Relaxed structures: Fm-3m CaTe(100) on F-43m YPtSb(100)

2 cells of CaTe(100) on 2 of YPtSb(100), with [010] along [001]; the film is strained by +3.2% and +3.2% in the plane and −1.0% along its normal. The learned potential PET-MAD placed the film on the substrate, for up to three pairs of terminations. DFT then relaxed up to 6 Å on each side of the interface, with the rest of the substrate held and the rest of the film rigid, and the same atoms of each slab alone.

The interface (12 Ca, 14 Pt, 14 Sb, 12 Te and 14 Y atoms), relaxed in r2SCAN+rVV10:
66
Lattice="4.6425 4.6425 0 -4.6425 4.6425 0 0 0 53.76" pbc="T T F"
Pt 0.003 2.327 7.005
Y 0.005 4.763 8.146
Sb -2.248 6.967 8.091
Sb 2.256 6.968 8.086
Y 0.004 9.173 8.145
Pt -2.323 4.646 9.768
Pt 2.321 4.645 9.769
Y -2.32 2.324 11.412
Y 2.325 2.325 11.413
Sb -4.639 4.644 11.409
Sb 0.003 4.645 11.409
Pt 0 2.321 13.036
Pt 0 6.964 13.036
Y 0 0 14.677
Sb -2.321 2.321 14.677
Sb 2.321 2.321 14.677
Y 0 4.643 14.677
Pt -2.321 4.643 16.319
Pt 2.321 4.643 16.319
Sb 0 0 17.96
Y -2.321 2.321 17.96
Y 2.321 2.321 17.96
Sb 0 4.643 17.96
Pt 0 2.321 19.601
Pt 0 6.964 19.601
Y 0 0 21.243
Sb -2.321 2.321 21.243
Sb 2.321 2.321 21.243
Y 0 4.643 21.243
Pt -2.321 4.643 22.884
Pt 2.321 4.643 22.884
Y -2.322 2.329 24.512
Sb 0.007 4.642 24.53
Sb 4.635 4.642 24.53
Y -2.322 6.955 24.512
Pt -0.001 2.321 26.15
Pt 0 6.962 26.15
Sb -2.322 2.33 27.755
Y 0.149 4.641 27.839
Y 4.492 4.641 27.839
Sb -2.322 6.953 27.755
Pt -2.322 4.642 29.156
Ca 2.321 2.414 30.981
Te -4.617 4.643 30.996
Te -0.028 4.642 30.995
Ca 2.321 6.871 30.982
Te 2.32 2.336 34.134
Ca -4.623 4.643 34.138
Ca -0.021 4.643 34.138
Te 2.321 6.95 34.134
Te -0.001 0 37.277
Ca -2.322 2.322 37.277
Ca 2.32 2.322 37.277
Te -0.001 4.643 37.277
Ca -0.001 0 40.425
Te -2.322 2.322 40.425
Te 2.32 2.322 40.425
Ca -0.001 4.643 40.425
Te -0.001 0 43.552
Ca -2.313 2.326 43.599
Te -0.001 4.642 43.552
Ca -2.313 6.968 43.599
Ca -4.638 4.641 46.615
Ca 0.005 4.641 46.615
Te -2.32 2.319 46.766
Te -2.32 6.961 46.766

The strained slab of Fm-3m CaTe(100) alone (12 Ca and 12 Te atoms), relaxed in r2SCAN+rVV10:
24
Lattice="4.6425 4.6425 0 -4.6425 4.6425 0 0 0 30.24" pbc="T T F"
Te -0.002 4.637 7.208
Te 4.638 4.641 7.207
Ca -2.319 6.958 7.359
Ca 2.32 6.961 7.358
Te 2.316 2.321 10.42
Ca -0.002 4.642 10.37
Ca 4.64 4.643 10.371
Te 2.316 6.963 10.419
Ca 2.318 2.322 13.544
Te -0.004 4.644 13.544
Te 4.639 4.644 13.544
Ca 2.318 6.965 13.544
Te 2.318 2.322 16.692
Ca -0.004 4.644 16.692
Ca 4.639 4.644 16.692
Te 2.318 6.965 16.692
Te -0.003 4.643 19.82
Te 4.639 4.643 19.82
Ca -2.316 2.326 19.866
Ca 2.327 2.326 19.866
Ca -4.641 4.642 22.883
Ca 0.002 4.642 22.883
Te 2.32 2.32 23.033
Te 2.32 6.962 23.033
